Relaxed structures: Pm-3m CoAl(110) on P213 PtAl(110)

9 cells of CoAl(110) on 3 of PtAl(110), with [2-2-1] along [1-11]; the film is strained by −0.2% and −0.2% in the plane and +0.2% along its normal. The learned potential PET-MAD placed the film on the substrate, for up to three pairs of terminations. DFT then relaxed up to 6 Å on each side of the interface, with the rest of the substrate held and the rest of the film rigid, and the same atoms of each slab alone.

The interface (102 Al, 54 Co and 48 Pt atoms), relaxed in r2SCAN+rVV10:
204
Lattice="4.8691 6.886 0 -9.7383 6.886 0 0 0 38.4" pbc="T T F"
Al -6.765 6.801 6.891
Al -1.896 6.801 6.891
Al 2.973 6.801 6.891
Al -2.942 4.067 7.439
Al 1.927 4.067 7.439
Pt -4.327 6.176 7.415
Pt 0.542 6.176 7.415
Al -2.942 10.953 7.439
Pt -4.327 13.062 7.415
Pt -0.538 3.518 8.034
Pt -5.407 10.404 8.034
Pt -0.538 10.404 8.034
Pt -7.771 8.619 8.287
Pt -2.902 8.619 8.287
Pt 1.967 8.619 8.287
Al -0.438 1.143 8.944
Al -5.307 8.029 8.944
Al -0.438 8.029 8.944
Pt -6.83 5.836 9.2
Pt -1.961 5.836 9.2
Pt 2.909 5.836 9.2
Al -4.416 5.156 9.753
Al 0.453 5.156 9.753
Al -4.416 12.042 9.753
Al -1.966 3.401 10.125
Al -6.835 10.287 10.125
Al -1.966 10.287 10.125
Pt 0.482 2.771 10.797
Al -7.782 7.553 10.771
Al -2.913 7.553 10.771
Al 1.956 7.553 10.771
Pt -4.387 9.657 10.797
Pt 0.483 9.657 10.797
Pt -5.337 6.901 11.443
Pt -0.467 6.901 11.443
Pt 4.402 6.901 11.443
Pt -2.905 5.157 11.873
Pt 1.965 5.157 11.873
Pt -2.905 12.043 11.873
Pt -1.972 2.376 12.502
Al -5.327 4.516 12.502
Al -0.458 4.516 12.502
Pt -6.841 9.262 12.502
Pt -1.972 9.262 12.502
Al -5.327 11.402 12.502
Al 0.458 1.722 13.15
Al -4.411 8.607 13.15
Al 0.458 8.607 13.15
Al -6.846 6.886 13.575
Al -1.976 6.886 13.575
Al 2.893 6.886 13.575
Al -2.893 4.091 14.223
Al 1.976 4.091 14.223
Pt -4.407 6.232 14.223
Pt 0.462 6.232 14.223
Al -2.893 10.977 14.223
Pt -4.407 13.118 14.223
Pt -0.459 10.321 14.839
Pt -0.466 3.455 14.899
Pt -5.346 10.327 14.865
Pt -7.776 8.625 15.273
Pt -2.89 8.584 15.262
Pt 1.965 8.611 15.306
Al -0.475 1.086 15.912
Pt -6.834 5.786 15.928
Pt 2.852 5.818 15.946
Al -5.345 7.936 15.887
Al -0.457 7.931 15.938
Pt -1.923 5.799 15.974
Al -4.352 5.216 16.597
Al -4.343 12.03 16.595
Al 0.504 5.188 16.695
Al -2.024 10.36 16.933
Al -6.862 10.389 17.04
Al -1.942 3.45 17.086
Pt -4.386 9.657 17.501
Pt 0.448 9.746 17.495
Pt 0.498 2.777 17.633
Al -7.712 7.496 17.556
Al -2.831 7.449 17.663
Al 1.977 7.508 17.718
Pt 4.371 6.739 18.187
Pt -5.377 6.833 18.289
Pt -0.43 6.975 18.485
Pt -2.903 5.126 18.905
Pt 2.025 5.248 19.033
Al -5.4 4.563 19.268
Pt -1.996 9.35 19.255
Al -5.17 11.299 19.327
Pt -1.672 2.302 19.433
Al -0.406 4.632 19.377
Pt -7.795 5.608 19.385
Pt -6.777 9.268 19.4
Al 0.738 1.227 19.716
Al -4.295 8.506 19.651
Al 0.652 9.023 19.746
Al 2.63 6.717 21.119
Al -3.753 4.405 21.438
Co -1.892 5.903 21.421
Co -4.635 6.76 21.407
Co -3.557 10.481 21.39
Al 1.524 2.913 21.526
Co 0.764 5.13 21.506
Al -6.549 5.196 21.542
Al -0.041 7.379 21.54
Co -7.399 7.48 21.498
Al -2.633 8.198 21.529
Co -0.787 9.817 21.538
Co -6.334 11.31 21.462
Al -4.422 12.825 21.478
Al -1.153 3.595 21.619
Co -0.429 1.335 21.668
Co 1.864 8.917 21.691
Al -5.565 9.043 21.666
Al -3.289 6.311 23.427
Co -2.497 4.027 23.548
Co -5.173 4.789 23.503
Al 2.105 4.804 23.485
Al -0.594 5.547 23.484
Co 3.982 6.309 23.487
Al -5.992 7.074 23.467
Co 1.309 7.072 23.53
Al -8.716 7.838 23.51
Co -1.398 7.843 23.525
Co -4.095 8.617 23.504
Al 0.483 9.377 23.535
Al -2.217 10.152 23.472
Al -4.924 10.923 23.45
Co -3.033 12.444 23.498
Al -1.688 1.717 23.61
Co 0.22 3.258 23.569
Co -6.849 9.38 23.559
Co -0.319 1.339 25.526
Al 1.568 2.875 25.532
Al -1.14 3.649 25.525
Al -3.845 4.414 25.512
Al -6.543 5.171 25.497
Co 0.758 5.166 25.506
Co -1.951 5.939 25.492
Co -4.648 6.704 25.479
Al 2.651 6.686 25.511
Co -7.356 7.46 25.498
Al -0.049 7.455 25.508
Al -2.757 8.227 25.506
Al -5.458 8.993 25.505
Co 1.831 8.998 25.536
Co -0.871 9.759 25.503
Co -3.57 10.527 25.481
Co -6.273 11.283 25.492
Al -4.391 12.816 25.494
Al -1.678 1.726 27.508
Co 0.217 3.256 27.498
Co -2.489 4.021 27.498
Co -5.194 4.786 27.498
Al 2.109 4.786 27.508
Al -0.596 5.551 27.508
Al -3.301 6.316 27.508
Co 4.004 6.317 27.498
Al -6.006 7.081 27.508
Co 1.299 7.082 27.498
Al -8.711 7.847 27.508
Co -1.406 7.847 27.498
Co -4.112 8.612 27.498
Co -6.817 9.377 27.498
Al 0.486 9.377 27.508
Al -2.219 10.142 27.508
Al -4.924 10.907 27.508
Co -3.029 12.437 27.498
Co -0.325 1.343 29.456
Al 1.568 2.873 29.502
Al -1.137 3.638 29.502
Al -3.842 4.404 29.502
Al -6.547 5.169 29.502
Co 0.757 5.168 29.456
Co -1.948 5.934 29.456
Co -4.653 6.699 29.456
Al 2.65 6.699 29.502
Co -7.358 7.464 29.456
Al -0.055 7.464 29.502
Al -2.76 8.229 29.502
Al -5.465 8.994 29.502
Co 1.839 8.994 29.456
Co -0.866 9.759 29.456
Co -3.571 10.524 29.456
Co -6.276 11.289 29.456
Al -4.383 12.82 29.502
Co 0.218 3.26 31.394
Co -2.487 4.026 31.394
Co -5.193 4.791 31.394
Co 4.005 6.321 31.394
Co 1.3 7.086 31.394
Co -1.405 7.851 31.394
Co -4.111 8.616 31.394
Co -6.816 9.381 31.394
Co -3.028 12.442 31.394
Al -1.676 1.731 31.554
Al 2.111 4.792 31.554
Al -0.594 5.557 31.554
Al -3.299 6.322 31.554
Al -6.004 7.087 31.554
Al -8.709 7.852 31.554
Al 0.488 9.383 31.554
Al -2.217 10.148 31.554
Al -4.922 10.913 31.554

The strained slab of Pm-3m CoAl(110) alone (54 Al and 54 Co atoms), relaxed in r2SCAN+rVV10:
108
Lattice="4.8691 6.886 0 -9.7383 6.886 0 0 0 24" pbc="T T F"
Al 1.573 2.855 6.909
Al -1.132 3.62 6.909
Al -3.837 4.386 6.909
Al -6.542 5.151 6.909
Al 2.655 6.681 6.909
Al -0.05 7.446 6.909
Al -2.755 8.211 6.909
Al -5.46 8.976 6.909
Al -4.378 12.802 6.909
Co -0.321 1.325 7.09
Co 0.761 5.151 7.09
Co -1.944 5.916 7.09
Co -4.649 6.681 7.09
Co -7.354 7.446 7.09
Co 1.843 8.976 7.09
Co -0.862 9.741 7.09
Co -3.567 10.506 7.09
Co -6.272 11.271 7.09
Al -1.674 1.707 8.992
Co 0.22 3.237 9.022
Co -2.485 4.002 9.022
Co -5.19 4.767 9.022
Al 2.114 4.767 8.992
Al -0.592 5.532 8.992
Al -3.297 6.297 8.992
Co 4.007 6.297 9.022
Al -6.002 7.062 8.992
Co 1.302 7.062 9.022
Al -8.707 7.828 8.992
Co -1.403 7.828 9.022
Co -4.108 8.593 9.022
Co -6.813 9.358 9.022
Al 0.49 9.358 8.992
Al -2.215 10.123 8.992
Al -4.92 10.888 8.992
Co -3.026 12.418 9.022
Co -0.321 1.324 11.002
Al 1.573 2.854 10.991
Al -1.133 3.619 10.991
Al -3.838 4.384 10.991
Al -6.543 5.149 10.991
Co 0.761 5.149 11.002
Co -1.944 5.915 11.002
Co -4.649 6.68 11.002
Al 2.655 6.68 10.991
Co -7.354 7.445 11.002
Al -0.051 7.445 10.991
Al -2.756 8.21 10.991
Al -5.461 8.975 10.991
Co 1.843 8.975 11.002
Co -0.862 9.74 11.002
Co -3.567 10.505 11.002
Co -6.272 11.27 11.002
Al -4.379 12.8 10.991
Al -1.674 1.706 12.997
Co 0.22 3.236 12.987
Co -2.485 4.001 12.987
Co -5.19 4.766 12.987
Al 2.113 4.766 12.997
Al -0.592 5.531 12.997
Al -3.297 6.296 12.997
Co 4.008 6.297 12.987
Al -6.002 7.062 12.997
Co 1.302 7.062 12.987
Al -8.707 7.827 12.997
Co -1.403 7.827 12.987
Co -4.108 8.592 12.987
Co -6.813 9.357 12.987
Al 0.49 9.357 12.997
Al -2.215 10.122 12.997
Al -4.92 10.887 12.997
Co -3.026 12.418 12.987
Co -0.321 1.323 14.945
Co 0.761 5.149 14.945
Co -1.944 5.914 14.945
Co -4.649 6.679 14.945
Co -7.354 7.444 14.945
Co 1.843 8.974 14.945
Co -0.862 9.739 14.945
Co -3.567 10.504 14.945
Co -6.272 11.27 14.945
Al 1.572 2.853 14.991
Al -1.133 3.618 14.991
Al -3.838 4.384 14.991
Al -6.543 5.149 14.991
Al 2.654 6.679 14.991
Al -0.051 7.444 14.991
Al -2.756 8.209 14.991
Al -5.461 8.974 14.991
Al -4.379 12.8 14.991
Co 0.222 3.241 16.884
Co -2.484 4.006 16.884
Co -5.189 4.771 16.884
Co 4.009 6.301 16.884
Co 1.303 7.066 16.884
Co -1.402 7.831 16.884
Co -4.107 8.596 16.884
Co -6.812 9.361 16.884
Co -3.025 12.422 16.884
Al -1.672 1.712 17.043
Al 2.115 4.772 17.043
Al -0.59 5.537 17.043
Al -3.295 6.302 17.043
Al -6 7.067 17.043
Al -8.705 7.832 17.043
Al 0.492 9.363 17.043
Al -2.213 10.128 17.043
Al -4.918 10.893 17.043

The interface (102 Al, 54 Co and 48 Pt atoms), relaxed in r2SCAN+rVV10:
204
Lattice="4.8691 6.886 0 -9.7383 6.886 0 0 0 38.4" pbc="T T F"
Pt -2.84 5.032 6.864
Pt 2.029 5.032 6.864
Pt -2.84 11.918 6.864
Al -5.292 4.476 7.295
Al -0.423 4.476 7.295
Al -5.292 11.361 7.295
Pt -1.963 2.414 7.413
Pt -6.832 9.3 7.413
Pt -1.963 9.3 7.413
Al 0.444 1.681 7.861
Al -4.425 8.567 7.861
Al 0.444 8.567 7.861
Al -6.82 6.925 8.204
Al -1.951 6.926 8.204
Al 2.919 6.925 8.204
Pt -4.443 6.256 8.934
Pt 0.426 6.256 8.934
Pt -4.443 13.142 8.934
Al -2.893 4.077 9.091
Al 1.976 4.077 9.091
Al -2.893 10.963 9.091
Pt -0.428 3.443 9.727
Pt -5.297 10.329 9.727
Pt -0.428 10.329 9.727
Pt -7.788 8.584 10.09
Pt -2.919 8.584 10.09
Pt 1.951 8.584 10.09
Al -0.478 1.06 10.705
Pt -6.843 5.829 10.692
Pt -1.973 5.829 10.692
Pt 2.896 5.829 10.692
Al -5.347 7.946 10.705
Al -0.478 7.946 10.705
Al -4.397 5.186 11.377
Al 0.472 5.186 11.377
Al -4.397 12.072 11.377
Al -1.974 3.44 11.799
Al -6.843 10.326 11.799
Al -1.974 10.326 11.799
Pt 0.462 2.789 12.443
Al -7.762 7.534 12.443
Al -2.893 7.534 12.443
Al 1.976 7.534 12.443
Pt -4.407 9.675 12.443
Pt 0.462 9.675 12.443
Pt -5.332 6.886 13.097
Pt -0.463 6.886 13.097
Pt 4.407 6.886 13.097
Pt -2.897 5.165 13.511
Pt 1.972 5.165 13.511
Pt -2.897 12.05 13.511
Pt -1.972 2.376 14.165
Al -5.327 4.516 14.165
Al -0.458 4.516 14.165
Pt -6.841 9.262 14.165
Pt -1.972 9.262 14.165
Al -5.327 11.402 14.165
Al 0.457 1.723 14.83
Al -4.397 8.615 14.802
Al 0.461 8.62 14.822
Al -6.852 6.894 15.221
Al -1.982 6.903 15.19
Al 2.884 6.887 15.227
Pt -4.395 6.211 15.832
Pt 0.447 6.216 15.826
Pt -4.406 13.106 15.839
Al -2.903 4.075 15.914
Al 1.959 4.061 15.874
Al -2.874 10.992 15.883
Pt -0.525 3.425 16.57
Pt -5.346 10.339 16.555
Pt -0.433 10.348 16.591
Pt 1.966 8.614 16.933
Pt -2.853 8.676 16.918
Pt -7.77 8.632 16.983
Al -5.294 7.999 17.414
Al -0.508 1.082 17.523
Pt 2.876 5.742 17.54
Pt -2.052 5.862 17.525
Pt -6.809 5.8 17.575
Al -0.431 7.992 17.564
Al 0.596 5.052 18.134
Al -4.331 11.946 18.23
Al -4.406 5.225 18.385
Al -1.872 10.415 18.809
Al -6.758 10.147 19.114
Al -8.007 7.289 19.224
Pt 0.475 2.832 19.261
Al -1.898 4.071 19.284
Al -2.938 7.468 19.265
Pt -4.191 9.675 19.283
Al 1.895 7.456 19.373
Pt 0.674 9.76 19.367
Pt -0.492 6.58 19.641
Pt 4.284 6.72 19.666
Pt -5.556 7.202 19.708
Co -2.487 8.605 21.448
Al -3.321 10.934 21.399
Al -0.038 1.712 21.498
Al -2.696 2.501 21.49
Co 1.881 3.283 21.514
Co -0.782 4.049 21.459
Co -3.569 4.763 21.458
Al 1.093 5.555 21.467
Al -0.611 10.154 21.483
Al -5.98 11.69 21.468
Co -6.295 5.536 21.602
Co 0.302 7.887 21.594
Co -5.203 9.334 21.562
Co -8.918 6.33 21.677
Al -1.721 6.297 21.674
Al -4.311 7.048 21.711
Co 2.9 7.101 21.698
Al -7.072 7.865 21.658
Al 0.516 3.641 23.506
Al -2.194 4.376 23.488
Al -4.91 5.138 23.515
Al -1.119 8.242 23.501
Al -3.814 9.007 23.509
Al -6.533 9.776 23.528
Co 0.78 9.754 23.537
Co -1.942 10.516 23.518
Co -4.63 11.282 23.529
Co -1.378 2.114 23.551
Co 2.399 5.172 23.556
Al -7.592 5.924 23.571
Co -0.299 5.925 23.56
Co -3.007 6.677 23.608
Al 4.303 6.695 23.573
Co -5.704 7.473 23.618
Al 1.572 7.47 23.578
Co -8.427 8.243 23.585
Al -0.036 1.731 25.548
Al -2.739 2.493 25.537
Co 1.858 3.257 25.541
Co -0.845 4.018 25.531
Co -3.549 4.78 25.529
Co -6.253 5.545 25.543
Al 1.052 5.543 25.546
Co 0.23 7.844 25.544
Co -2.467 8.603 25.527
Co -5.17 9.375 25.541
Al -0.578 10.138 25.528
Al -3.281 10.898 25.534
Al -5.983 11.664 25.536
Al -1.646 6.305 25.553
Al -4.362 7.077 25.567
Co 2.942 7.08 25.552
Al -7.073 7.851 25.558
Co -4.093 13.196 25.555
Co -1.386 2.104 27.535
Al 0.507 3.634 27.544
Al -2.198 4.399 27.544
Al -4.903 5.165 27.544
Co 2.401 5.165 27.535
Al -7.608 5.93 27.544
Co -0.304 5.93 27.535
Co -3.009 6.695 27.535
Al 4.294 6.695 27.544
Co -5.714 7.46 27.535
Al 1.589 7.46 27.544
Co -8.419 8.225 27.535
Al -1.116 8.225 27.544
Al -3.821 8.99 27.544
Al -6.526 9.755 27.544
Co 0.778 9.755 27.535
Co -1.927 10.521 27.535
Co -4.632 11.286 27.535
Al -0.034 1.721 29.539
Al -2.739 2.487 29.539
Co 1.86 3.252 29.493
Co -0.845 4.017 29.493
Co -3.55 4.782 29.493
Co -6.255 5.547 29.493
Al 1.048 5.547 29.539
Al -1.657 6.312 29.539
Al -4.362 7.077 29.539
Co 2.942 7.077 29.493
Al -7.067 7.842 29.539
Co 0.237 7.842 29.493
Co -2.468 8.607 29.493
Co -5.173 9.373 29.493
Al -0.575 10.138 29.539
Al -3.28 10.903 29.539
Al -5.985 11.668 29.539
Co -4.091 13.198 29.493
Co -1.385 2.109 31.431
Co 2.402 5.169 31.431
Co -0.303 5.934 31.431
Co -3.008 6.699 31.431
Co -5.713 7.464 31.431
Co -8.418 8.23 31.431
Co 0.779 9.76 31.431
Co -1.926 10.525 31.431
Co -4.631 11.29 31.431
Al 0.509 3.64 31.591
Al -2.196 4.405 31.591
Al -4.902 5.17 31.591
Al -7.607 5.935 31.591
Al 4.296 6.7 31.591
Al 1.591 7.466 31.591
Al -1.115 8.231 31.591
Al -3.82 8.996 31.591
Al -6.525 9.761 31.591

The interface (102 Al, 54 Co and 48 Pt atoms), relaxed in r2SCAN+rVV10:
204
Lattice="4.8691 6.886 0 -9.7383 6.886 0 0 0 38.4" pbc="T T F"
Al 0.176 1.624 6.899
Al -4.693 8.51 6.899
Al 0.176 8.51 6.899
Al -6.871 6.818 7.219
Al -2.001 6.818 7.219
Al 2.868 6.818 7.219
Pt -4.418 6.193 7.688
Pt 0.451 6.193 7.688
Pt -4.418 13.079 7.688
Al -2.97 4.099 7.82
Al 1.899 4.099 7.82
Al -2.97 10.985 7.82
Pt -0.57 3.482 8.258
Pt -5.439 10.368 8.258
Pt -0.57 10.368 8.258
Pt -7.781 8.639 8.779
Pt -2.912 8.639 8.779
Pt 1.957 8.639 8.779
Al -0.487 1.108 9.524
Pt -6.836 5.826 9.531
Pt -1.967 5.826 9.531
Pt 2.902 5.826 9.531
Al -5.356 7.994 9.524
Al -0.487 7.994 9.524
Al -4.431 5.159 10.133
Al 0.438 5.159 10.133
Al -4.431 12.045 10.133
Al -1.949 3.44 10.528
Al -6.818 10.326 10.528
Al -1.949 10.326 10.528
Pt 0.471 2.801 11.193
Al -7.783 7.542 11.209
Al -2.914 7.542 11.209
Al 1.956 7.542 11.209
Pt -4.398 9.687 11.193
Pt 0.471 9.687 11.193
Pt -5.335 6.896 11.864
Pt -0.466 6.896 11.864
Pt 4.403 6.896 11.864
Pt -2.897 5.165 12.259
Pt 1.972 5.165 12.259
Pt -2.897 12.05 12.259
Pt -1.972 2.376 12.913
Al -5.327 4.516 12.913
Al -0.458 4.516 12.913
Pt -6.841 9.262 12.913
Pt -1.972 9.262 12.913
Al -5.327 11.402 12.913
Al 0.458 1.722 13.561
Al -4.411 8.607 13.561
Al 0.458 8.607 13.561
Al -6.846 6.886 13.986
Al -1.976 6.886 13.986
Al 2.893 6.886 13.986
Al -2.903 4.103 14.617
Al 1.979 4.094 14.626
Pt 0.454 6.234 14.635
Al -2.89 10.989 14.63
Pt -4.408 13.127 14.638
Pt -4.42 6.237 14.652
Pt -0.451 3.447 15.233
Pt -5.328 10.337 15.25
Pt -0.464 10.329 15.239
Pt -7.779 8.595 15.699
Pt -2.931 8.593 15.687
Pt 1.959 8.59 15.658
Al -0.484 1.063 16.37
Pt 2.879 5.845 16.359
Pt -6.848 5.858 16.41
Pt -2.008 5.856 16.386
Al -0.49 7.941 16.382
Al -5.356 7.969 16.41
Al -4.41 5.227 17.041
Al 0.458 5.198 17.008
Al -4.406 12.098 17.016
Al -1.989 3.493 17.264
Al -1.991 10.351 17.318
Al -6.87 10.369 17.352
Pt 0.524 9.688 17.857
Pt 0.485 2.748 17.951
Pt -4.376 9.698 17.95
Al -7.825 7.492 18.221
Al -2.96 7.502 18.183
Al 1.883 7.487 18.17
Pt -0.488 6.861 18.827
Pt 4.32 6.933 18.814
Pt -5.361 6.899 18.929
Pt 1.942 5.127 19.178
Pt -2.865 12.032 19.193
Pt -2.893 5.235 19.349
Pt -2.061 2.493 19.503
Al -5.24 4.329 19.54
Al -0.423 4.426 19.517
Pt -1.903 9.238 19.561
Pt -6.657 9.298 19.58
Al -5.291 11.472 19.579
Al 0.044 0.444 21.345
Al -7.03 6.52 21.299
Co 0.322 6.433 21.416
Co -2.408 7.292 21.418
Al 2.207 7.992 21.445
Al -0.428 8.755 21.415
Co -3.497 3.485 21.489
Al 1.228 4.158 21.505
Al -4.337 5.817 21.479
Co 3.084 5.758 21.497
Co -5.207 8.049 21.507
Al -3.345 9.584 21.457
Co -0.741 2.787 21.596
Al -1.651 5.029 21.622
Co -1.42 11.1 21.585
Co -4.04 11.859 21.61
Co -7.833 8.759 21.691
Al -5.937 10.318 21.73
Al 1.658 6.135 23.45
Al -1.048 6.909 23.432
Al -3.764 7.665 23.441
Al 0.554 2.306 23.546
Al -2.146 3.083 23.491
Al -4.858 3.839 23.463
Co -0.223 4.61 23.538
Co -2.976 5.387 23.526
Co -5.674 6.13 23.493
Co -8.369 6.899 23.509
Co 3.543 7.672 23.486
Al -6.469 8.399 23.546
Co 0.844 8.437 23.464
Co -1.876 9.181 23.487
Al -2.694 11.497 23.535
Al -5.388 12.283 23.521
Co 2.451 3.848 23.594
Co -4.564 9.948 23.573
Al 0.024 0.395 25.497
Co -0.799 2.695 25.509
Co -3.5 3.461 25.489
Al 1.096 4.233 25.526
Al -1.599 4.996 25.497
Al -4.317 5.758 25.495
Co 2.994 5.76 25.506
Al -7.018 6.516 25.499
Co 0.295 6.527 25.479
Co -2.412 7.278 25.482
Co -5.109 8.044 25.504
Al 2.186 8.047 25.485
Co -7.824 8.817 25.525
Al -0.519 8.808 25.481
Al -3.207 9.566 25.511
Al -5.925 10.344 25.528
Co -1.324 11.103 25.501
Co -4.036 11.866 25.518
Al 0.562 2.31 27.504
Al -2.143 3.075 27.504
Al -4.848 3.84 27.504
Co 2.457 3.84 27.494
Co -0.248 4.606 27.494
Co -2.954 5.371 27.494
Co -5.659 6.136 27.494
Al 1.644 6.136 27.504
Co -8.364 6.901 27.494
Al -1.061 6.901 27.504
Al -3.766 7.666 27.504
Co 3.539 7.666 27.494
Al -6.471 8.431 27.504
Co 0.834 8.431 27.494
Co -1.872 9.196 27.494
Co -4.577 9.961 27.494
Al -2.684 11.491 27.504
Al -5.389 12.257 27.504
Al 0.021 0.397 29.499
Co -0.79 2.692 29.453
Co -3.495 3.458 29.453
Al 1.103 4.223 29.499
Al -1.602 4.988 29.499
Al -4.307 5.753 29.499
Co 2.997 5.753 29.453
Al -7.012 6.518 29.499
Co 0.292 6.518 29.453
Co -2.413 7.283 29.453
Co -5.118 8.048 29.453
Al 2.185 8.048 29.499
Co -7.823 8.813 29.453
Al -0.52 8.813 29.499
Al -3.225 9.579 29.499
Al -5.93 10.344 29.499
Co -1.331 11.109 29.453
Co -4.036 11.874 29.453
Co 2.458 3.845 31.391
Co -0.247 4.61 31.391
Co -2.953 5.375 31.391
Co -5.657 6.14 31.391
Co -8.363 6.905 31.391
Co 3.54 7.67 31.391
Co 0.835 8.435 31.391
Co -1.87 9.201 31.391
Co -4.575 9.966 31.391
Al 0.564 2.316 31.551
Al -2.141 3.081 31.551
Al -4.846 3.846 31.551
Al 1.646 6.141 31.551
Al -1.059 6.906 31.551
Al -3.764 7.671 31.551
Al -6.469 8.437 31.551
Al -2.682 11.497 31.551
Al -5.387 12.262 31.551
